Relaxed crystal structures

LaNb7O12 (P21/c), relaxed in HSE06:
{"group": "P2_1/c", "cell": {"a": 10.755, "b": 9.203, "c": 10.297, "beta": 104.38}, "sites": [["La", "4e", 0.3346, 0.0175, 0.0498], ["Nb", "4e", -0.0002, 0.1148, 0.8397], ["Nb", "4e", 0.149, 0.627, 0.9614], ["Nb", "4e", 0.1556, 0.1248, 0.6175], ["Nb", "4e", 0.2798, 0.1153, 0.408], ["Nb", "4e", 0.2824, 0.6235, 0.232], ["Nb", "4e", 0.4116, 0.6339, 0.0319], ["Nb", "4e", 0.4185, 0.119, 0.6841], ["O", "2a", 0, 0, 0], ["O", "2c", 0, 0, 0.5], ["O", "4e", 0.0045, 0.231, 0.6848], ["O", "4e", 0.1352, 0.7418, 0.6209], ["O", "4e", 0.1387, 0.5067, 0.784], ["O", "4e", 0.1509, 0.0096, 0.794], ["O", "4e", 0.1502, 0.2366, 0.9543], ["O", "4e", 0.2807, 0.7297, 0.4207], ["O", "4e", 0.2911, 0.2321, 0.2208], ["O", "4e", 0.4139, 0.7308, 0.6872], ["O", "4e", 0.4236, 0.2501, 0.0186], ["O", "4e", 0.4291, 0.5023, 0.356], ["O", "4e", 0.4314, 0.5007, 0.863]]}
